Relaxed structures: P42/mnm IrO2(100) on Pn-3m SiC2N4(110)

9 cells of IrO2(100) on 2 of SiC2N4(110), with [02-1] along [1-10]; the film is strained by −0.9% and −1.0% in the plane and +1.3% along its normal. The learned potential PET-MAD placed the film on the substrate, for up to three pairs of terminations. DFT then relaxed up to 6 Å on each side of the interface, with the rest of the substrate held and the rest of the film rigid, and the same atoms of each slab alone.

The interface (32 C, 54 Ir, 64 N, 108 O and 16 Si atoms), relaxed in r2SCAN+rVV10:
274
Lattice="0 9.3895 0 -13.2788 0 0 0 0 46.08" pbc="T T F"
N -11.445 4.974 6.946
N -4.805 4.974 6.946
C -11.819 5.056 8.062
C -5.18 5.056 8.062
N -12.145 5.14 9.287
N -5.506 5.14 9.287
N -8.616 1.501 10.169
N -1.976 1.501 10.169
C -8.211 2.673 10.284
C -1.571 2.673 10.284
N -7.821 6.465 10.307
N -1.181 6.465 10.307
N -7.727 3.739 10.355
N -1.087 3.739 10.355
Si -6.686 5.148 10.391
Si -0.047 5.148 10.391
C -8.546 7.362 10.522
C -1.906 7.362 10.522
N -9.402 8.237 10.766
N -2.762 8.237 10.766
Si -9.59 0.442 10.92
Si -2.95 0.442 10.92
N -10.851 1.003 11.821
N -4.212 1.003 11.821
N -12.755 5.235 11.981
N -6.115 5.235 11.981
C -11.583 0.453 12.645
C -4.943 0.453 12.645
C -11.822 4.982 12.707
C -5.182 4.982 12.707
N -12.313 0 13.453
N -5.674 0 13.453
N -10.925 4.695 13.453
N -4.286 4.695 13.453
Si -6.639 0 14.819
Si 0 0 14.819
N -7.605 1.366 14.819
N -0.966 1.366 14.819
C -8.299 2.347 14.819
C -1.66 2.347 14.819
N -8.993 3.329 14.819
N -2.354 3.329 14.819
Si -9.959 4.695 14.819
Si -3.32 4.695 14.819
N -8.993 6.061 14.819
N -2.354 6.061 14.819
C -8.299 7.042 14.819
C -1.66 7.042 14.819
N -7.605 8.024 14.819
N -0.966 8.024 14.819
N -12.313 0 16.185
N -5.674 0 16.185
N -10.925 4.695 16.185
N -4.286 4.695 16.185
C -11.619 0 17.166
C -4.98 0 17.166
C -11.619 4.695 17.166
C -4.98 4.695 17.166
N -10.925 0 18.148
N -4.286 0 18.148
N -12.313 4.695 18.148
N -5.674 4.695 18.148
Si -9.959 0 19.514
Si -3.32 0 19.514
N -8.993 1.366 19.514
N -2.354 1.366 19.514
C -8.299 2.347 19.514
C -1.66 2.347 19.514
N -7.605 3.329 19.514
N -0.966 3.329 19.514
Si -6.639 4.695 19.514
Si 0 4.695 19.514
N -7.605 6.061 19.514
N -0.966 6.061 19.514
C -8.299 7.042 19.514
C -1.66 7.042 19.514
N -8.993 8.024 19.514
N -2.354 8.024 19.514
N -4.359 0.007 20.836
N -10.95 0.001 20.874
N -12.306 4.672 20.893
N -5.668 4.666 20.89
C -11.993 0.304 21.404
C -5.287 8.908 21.442
N -13.027 0.628 21.929
C -11.774 4.311 21.913
C -5.209 4.582 21.998
N -6.214 8.417 22.037
N -1.918 8.559 22.755
N -11.255 3.964 22.948
C -2.328 7.445 22.983
Si -0.922 0.452 23.147
N -1.727 1.982 23.124
N -4.74 4.454 23.111
N -2.774 6.326 23.071
N -8.565 7.515 23.171
N -7.688 0.77 23.328
C -8.22 1.844 23.349
N -8.693 2.968 23.303
Si -7.21 8.527 23.438
C -8.992 6.553 23.736
C -2.043 2.936 23.763
Si -9.916 3.913 23.977
Si -3.53 5.174 24.066
N -9.47 5.584 24.327
N -2.349 3.933 24.462
N -0.098 0.215 24.644
C -12.195 0.703 24.672
N -6.222 7.751 24.664
N -11.06 1.03 24.797
C -5.012 8.159 24.767
N -3.865 8.376 24.974
O -5.817 0.934 25.48
O -13.184 2.905 25.462
O -10.158 3.557 25.549
O -4.116 5.722 25.478
O -1.273 7 25.524
O -7.167 4.799 25.559
O -8.62 9.023 25.572
O -2.826 1.603 25.689
O -11.551 7.818 25.709
Ir -1.66 3.036 26.346
Ir -6.028 6.161 26.347
Ir -8.927 5.055 26.375
Ir -2.988 7.228 26.416
Ir -0.055 8.249 26.384
Ir -10.401 9.243 26.407
Ir -7.479 0.916 26.492
Ir -4.553 1.955 26.484
Ir -11.996 4.003 26.462
O -0.463 4.445 27.198
O -10.739 5.378 27.209
O -7.789 6.504 27.172
O -1.851 8.614 27.218
O -12.165 0.192 27.274
O -9.249 1.254 27.266
O -6.327 2.318 27.304
O -3.393 3.341 27.274
O -4.792 7.456 27.272
O -11.439 2.813 27.849
O -5.576 4.917 27.804
O -2.576 5.951 27.83
O -12.947 7.001 27.845
O -4.092 0.757 27.907
O -1.129 1.846 27.851
O -8.509 3.921 27.903
O -9.952 8.022 27.851
O -7.007 9.068 27.873
Ir -11.152 6.66 28.643
Ir -2.289 0.438 28.668
Ir -12.63 1.468 28.677
Ir -9.671 2.51 28.682
Ir -6.74 3.577 28.698
Ir -3.793 4.613 28.666
Ir -0.836 5.637 28.683
Ir -8.203 7.698 28.677
Ir -5.237 8.737 28.693
O -0.532 0.123 29.532
O -10.859 1.16 29.536
O -4.968 3.273 29.543
O -2.032 4.306 29.543
O -12.337 5.327 29.52
O -9.392 6.358 29.522
O -6.432 7.398 29.535
O -3.462 8.455 29.53
O -7.915 2.217 29.558
O -5.695 0.636 30.104
O -2.743 1.687 30.101
O -13.079 2.737 30.095
O -10.127 3.774 30.109
O -7.172 4.825 30.122
O -4.224 5.873 30.097
O -1.264 6.895 30.114
O -11.593 7.933 30.089
O -8.642 8.973 30.1
Ir -7.46 0.935 30.956
Ir -4.511 1.985 30.953
Ir -1.563 3.03 30.954
Ir -11.89 4.072 30.955
Ir -8.94 5.114 30.96
Ir -5.985 6.157 30.964
Ir -3.031 7.2 30.959
Ir -0.08 8.24 30.952
Ir -10.41 9.279 30.952
O -12.174 0.187 31.819
O -9.223 1.23 31.819
O -6.272 2.274 31.819
O -3.321 3.317 31.819
O -0.37 4.36 31.819
O -10.698 5.404 31.819
O -7.747 6.447 31.819
O -4.797 7.49 31.819
O -1.846 8.534 31.819
O -4.059 0.711 32.361
O -1.108 1.754 32.361
O -11.436 2.797 32.361
O -8.485 3.841 32.361
O -5.534 4.884 32.361
O -2.583 5.927 32.361
O -12.911 6.97 32.361
O -9.961 8.014 32.361
O -7.01 9.057 32.361
Ir -2.295 0.421 33.222
Ir -12.623 1.464 33.222
Ir -9.672 2.508 33.222
Ir -6.721 3.551 33.222
Ir -3.771 4.594 33.222
Ir -0.82 5.638 33.222
Ir -11.148 6.681 33.222
Ir -8.197 7.724 33.222
Ir -5.246 8.767 33.222
O -0.53 0.124 34.089
O -10.858 1.168 34.089
O -7.907 2.211 34.089
O -4.956 3.254 34.089
O -2.005 4.298 34.089
O -12.333 5.341 34.089
O -9.382 6.384 34.089
O -6.431 7.428 34.089
O -3.481 8.471 34.089
O -5.692 0.645 34.641
O -2.742 1.688 34.641
O -13.07 2.732 34.641
O -10.119 3.775 34.641
O -7.168 4.818 34.641
O -4.217 5.862 34.641
O -1.266 6.905 34.641
O -11.594 7.948 34.641
O -8.643 8.991 34.641
Ir -7.461 0.953 35.507
Ir -4.51 1.996 35.507
Ir -1.559 3.039 35.507
Ir -11.887 4.083 35.507
Ir -8.936 5.126 35.507
Ir -5.985 6.169 35.507
Ir -3.035 7.213 35.507
Ir -0.084 8.256 35.507
Ir -10.412 9.299 35.507
O -12.19 0.244 36.337
O -9.239 1.287 36.337
O -6.288 2.33 36.337
O -3.337 3.374 36.337
O -0.386 4.417 36.337
O -10.714 5.46 36.337
O -7.763 6.504 36.337
O -4.812 7.547 36.337
O -1.862 8.59 36.337
O -4.064 0.746 36.928
O -1.113 1.79 36.928
O -11.441 2.833 36.928
O -8.49 3.876 36.928
O -5.54 4.919 36.928
O -2.589 5.963 36.928
O -12.917 7.006 36.928
O -9.966 8.049 36.928
O -7.015 9.092 36.928
Ir -2.278 0.391 37.783
Ir -12.606 1.434 37.783
Ir -9.655 2.478 37.783
Ir -6.704 3.521 37.783
Ir -3.753 4.564 37.783
Ir -0.802 5.607 37.783
Ir -11.13 6.651 37.783
Ir -8.18 7.694 37.783
Ir -5.229 8.737 37.783
O -0.623 0.406 38.795
O -10.951 1.449 38.795
O -8 2.493 38.795
O -5.049 3.536 38.795
O -2.098 4.579 38.795
O -12.426 5.622 38.795
O -9.475 6.666 38.795
O -6.525 7.709 38.795
O -3.574 8.752 38.795

The slab of Pn-3m SiC2N4(110) alone (32 C, 64 N and 16 Si atoms), relaxed in r2SCAN+rVV10:
112
Lattice="0 9.3895 0 -13.2788 0 0 0 0 32" pbc="T T F"
N -11.445 4.974 7.027
N -4.805 4.974 7.027
C -11.819 5.056 8.144
C -5.18 5.056 8.144
N -12.145 5.14 9.369
N -5.506 5.14 9.369
N -8.616 1.501 10.25
N -1.976 1.501 10.25
C -8.211 2.673 10.366
C -1.571 2.673 10.366
N -7.727 3.739 10.437
N -1.087 3.739 10.437
N -7.821 6.465 10.389
N -1.181 6.465 10.389
Si -6.686 5.148 10.473
Si -0.047 5.148 10.473
C -8.546 7.362 10.603
C -1.906 7.362 10.603
N -9.402 8.237 10.848
N -2.762 8.237 10.848
Si -9.59 0.442 11.002
Si -2.95 0.442 11.002
N -10.851 1.003 11.903
N -4.212 1.003 11.903
N -12.755 5.235 12.063
N -6.115 5.235 12.063
C -11.583 0.453 12.726
C -4.943 0.453 12.726
C -11.822 4.982 12.789
C -5.182 4.982 12.789
N -12.313 0 13.534
N -5.674 0 13.534
N -10.925 4.695 13.534
N -4.286 4.695 13.534
Si -6.639 0 14.9
Si 0 0 14.9
N -7.605 1.366 14.9
N -0.966 1.366 14.9
C -8.299 2.347 14.9
C -1.66 2.347 14.9
N -8.993 3.329 14.9
N -2.354 3.329 14.9
Si -9.959 4.695 14.9
Si -3.32 4.695 14.9
N -8.993 6.061 14.9
N -2.354 6.061 14.9
C -8.299 7.042 14.9
C -1.66 7.042 14.9
N -7.605 8.024 14.9
N -0.966 8.024 14.9
N -12.313 0 16.266
N -5.674 0 16.266
N -10.925 4.695 16.266
N -4.286 4.695 16.266
C -11.619 0 17.248
C -4.98 0 17.248
C -11.619 4.695 17.248
C -4.98 4.695 17.248
N -10.925 0 18.229
N -4.286 0 18.229
N -12.313 4.695 18.229
N -5.674 4.695 18.229
Si -9.959 0 19.595
Si -3.32 0 19.595
N -8.993 1.366 19.595
N -2.354 1.366 19.595
C -8.299 2.347 19.595
C -1.66 2.347 19.595
N -7.605 3.329 19.595
N -0.966 3.329 19.595
Si -6.639 4.695 19.595
Si 0 4.695 19.595
N -7.605 6.061 19.595
N -0.966 6.061 19.595
C -8.299 7.042 19.595
C -1.66 7.042 19.595
N -8.993 8.024 19.595
N -2.354 8.024 19.595
N -4.305 0.012 20.964
N -12.301 4.706 20.971
N -5.649 4.686 20.965
N -10.954 9.377 20.961
C -11.903 0.479 21.519
C -11.275 4.448 21.544
C -4.7 5.183 21.516
C -5.325 9.136 21.544
N -12.87 0.954 22.07
N -10.238 4.197 22.118
N -3.731 5.666 22.06
N -6.357 8.877 22.123
N -1.597 2.189 23.474
N -1.732 6.889 23.483
Si -0.287 1.129 23.609
Si -3.04 5.826 23.602
N -8.198 3.204 23.668
Si -9.603 4.146 23.693
N -8.4 7.902 23.684
Si -6.991 8.839 23.699
C -2.027 3.27 23.796
C -1.3 7.968 23.811
C -7.808 2.088 23.923
C -8.786 6.783 23.933
N -2.516 4.316 24.147
N -7.351 1.013 24.222
N -9.237 5.704 24.227
N -0.81 9.012 24.167
N -12.417 1.728 24.71
C -11.586 2.609 24.689
N -4.193 6.41 24.706
C -5.016 7.299 24.693
N -10.754 3.486 24.758
N -5.84 8.183 24.767

The strained slab of P42/mnm IrO2(100) alone (54 Ir and 108 O atoms), relaxed in r2SCAN+rVV10:
162
Lattice="0 9.3895 0 -13.2788 0 0 0 0 26.88" pbc="T T F"
O -5.726 0.672 6.843
O -2.776 1.716 6.844
O -13.104 2.76 6.844
O -10.153 3.803 6.844
O -7.202 4.846 6.844
O -4.251 5.889 6.844
O -1.3 6.932 6.843
O -11.629 7.976 6.844
O -8.678 9.019 6.844
Ir -7.436 0.811 7.761
Ir -4.486 1.854 7.761
Ir -1.535 2.898 7.761
Ir -11.863 3.941 7.76
Ir -8.912 4.984 7.761
Ir -5.961 6.028 7.761
Ir -3.01 7.071 7.76
Ir -0.06 8.114 7.761
Ir -10.387 9.158 7.761
O -12.18 0.143 8.572
O -9.228 1.187 8.572
O -6.278 2.23 8.573
O -3.327 3.273 8.572
O -0.376 4.317 8.572
O -10.704 5.36 8.573
O -7.753 6.403 8.572
O -4.802 7.447 8.572
O -1.852 8.49 8.572
O -4.073 0.693 9.244
O -1.122 1.737 9.244
O -11.45 2.78 9.244
O -8.5 3.823 9.244
O -5.548 4.866 9.244
O -2.598 5.91 9.243
O -12.926 6.953 9.244
O -9.975 7.996 9.244
O -7.024 9.04 9.244
Ir -2.281 0.319 10.024
Ir -12.609 1.363 10.024
Ir -9.658 2.405 10.024
Ir -6.707 3.449 10.024
Ir -3.756 4.492 10.024
Ir -0.806 5.535 10.024
Ir -11.134 6.579 10.024
Ir -8.183 7.622 10.024
Ir -5.232 8.665 10.024
O -0.51 0.006 10.877
O -10.839 1.049 10.877
O -7.888 2.093 10.877
O -4.937 3.136 10.877
O -1.986 4.179 10.877
O -12.314 5.223 10.877
O -9.363 6.266 10.877
O -6.412 7.309 10.877
O -3.461 8.353 10.877
O -5.677 0.536 11.463
O -2.727 1.579 11.463
O -13.054 2.623 11.463
O -10.103 3.666 11.463
O -7.153 4.709 11.463
O -4.202 5.752 11.463
O -1.251 6.796 11.463
O -11.579 7.839 11.463
O -8.628 8.882 11.463
Ir -7.444 0.839 12.31
Ir -4.493 1.882 12.31
Ir -1.542 2.925 12.31
Ir -11.87 3.968 12.31
Ir -8.919 5.012 12.31
Ir -5.968 6.055 12.31
Ir -3.017 7.098 12.31
Ir -0.067 8.142 12.31
Ir -10.394 9.185 12.31
O -12.157 0.088 13.171
O -9.207 1.132 13.171
O -6.256 2.175 13.171
O -3.305 3.218 13.171
O -0.354 4.262 13.171
O -10.682 5.305 13.171
O -7.731 6.348 13.171
O -4.78 7.391 13.171
O -1.83 8.435 13.171
O -4.042 0.612 13.713
O -1.091 1.655 13.713
O -11.42 2.698 13.713
O -8.469 3.742 13.713
O -5.518 4.785 13.713
O -2.567 5.828 13.713
O -12.895 6.872 13.713
O -9.944 7.915 13.713
O -6.993 8.958 13.713
Ir -2.279 0.322 14.574
Ir -12.607 1.366 14.574
Ir -9.656 2.409 14.574
Ir -6.705 3.452 14.574
Ir -3.754 4.495 14.574
Ir -0.803 5.539 14.574
Ir -11.131 6.582 14.574
Ir -8.18 7.625 14.574
Ir -5.229 8.668 14.574
O -0.513 0.026 15.441
O -10.841 1.069 15.441
O -7.89 2.112 15.441
O -4.94 3.156 15.441
O -1.989 4.199 15.441
O -12.317 5.242 15.441
O -9.366 6.285 15.441
O -6.415 7.329 15.441
O -3.464 8.372 15.441
O -5.676 0.546 15.993
O -2.725 1.59 15.993
O -13.053 2.633 15.993
O -10.102 3.676 15.993
O -7.152 4.72 15.993
O -4.201 5.763 15.993
O -1.25 6.806 15.993
O -11.578 7.849 15.993
O -8.627 8.893 15.993
Ir -7.444 0.854 16.859
Ir -4.494 1.897 16.859
Ir -1.543 2.941 16.859
Ir -11.871 3.984 16.859
Ir -8.92 5.027 16.859
Ir -5.969 6.07 16.859
Ir -3.018 7.114 16.859
Ir -0.067 8.157 16.859
Ir -10.395 9.2 16.859
O -12.173 0.145 17.689
O -9.222 1.188 17.689
O -6.271 2.232 17.689
O -3.321 3.275 17.689
O -0.37 4.318 17.689
O -10.698 5.362 17.689
O -7.747 6.405 17.689
O -4.796 7.448 17.689
O -1.845 8.491 17.689
O -4.048 0.647 18.28
O -1.097 1.691 18.28
O -11.425 2.734 18.28
O -8.474 3.777 18.28
O -5.523 4.821 18.28
O -2.572 5.864 18.28
O -12.9 6.907 18.28
O -9.949 7.95 18.28
O -6.998 8.994 18.28
Ir -2.261 0.292 19.136
Ir -12.589 1.335 19.136
Ir -9.639 2.379 19.136
Ir -6.688 3.422 19.136
Ir -3.737 4.465 19.136
Ir -0.786 5.509 19.136
Ir -11.114 6.552 19.136
Ir -8.163 7.595 19.136
Ir -5.212 8.639 19.136
O -0.607 0.307 20.148
O -10.934 1.35 20.148
O -7.984 2.394 20.148
O -5.033 3.437 20.148
O -2.082 4.48 20.148
O -12.41 5.524 20.148
O -9.459 6.567 20.148
O -6.508 7.61 20.148
O -3.557 8.653 20.148
